Relaxed structures from a DFT study of the gas-phase abstraction Ga(CH3)3 + CH3 → Ga(CH2)(CH3)2 + CH4

They can include metastable forms and fragments. Learned potentials proposed many of the starting structures.

A free molecule (3 C, 1 Ga and 8 H atoms, doublet), relaxed in ωB97X-D3(BJ):
12
pbc="F F F"
Ga -0.149 -0.077 0.018
C -1.871 -0.944 0.27
H -1.989 -1.951 0.692
H -2.83 -0.48 0.005
C -0.074 1.738 -0.742
H -1.063 2.114 -1.046
H 0.347 2.443 -0.004
H 0.592 1.766 -1.62
C 1.501 -1.02 0.533
H 2.054 -0.441 1.291
H 2.173 -1.123 -0.336
H 1.309 -2.024 0.94

The reactants' complex (4 C, 1 Ga and 12 H atoms, doublet), relaxed in ωB97X-D3(BJ):
17
pbc="F F F"
Ga -0.275 -0.184 0.361
C 0.216 -2.063 -0.026
H 1.298 -2.241 0.082
H -0.09 -2.375 -1.037
H -0.295 -2.731 0.689
C -1.971 0.546 -0.353
H -2.204 0.153 -1.356
H -2.805 0.255 0.31
H -1.964 1.646 -0.402
C 0.682 0.796 1.79
H 1.749 0.526 1.838
H 0.604 1.888 1.672
H 0.24 0.543 2.77
C 1.16 0.781 -1.527
H 2.109 0.392 -1.15
H 0.898 1.823 -1.332
H 0.648 0.245 -2.33
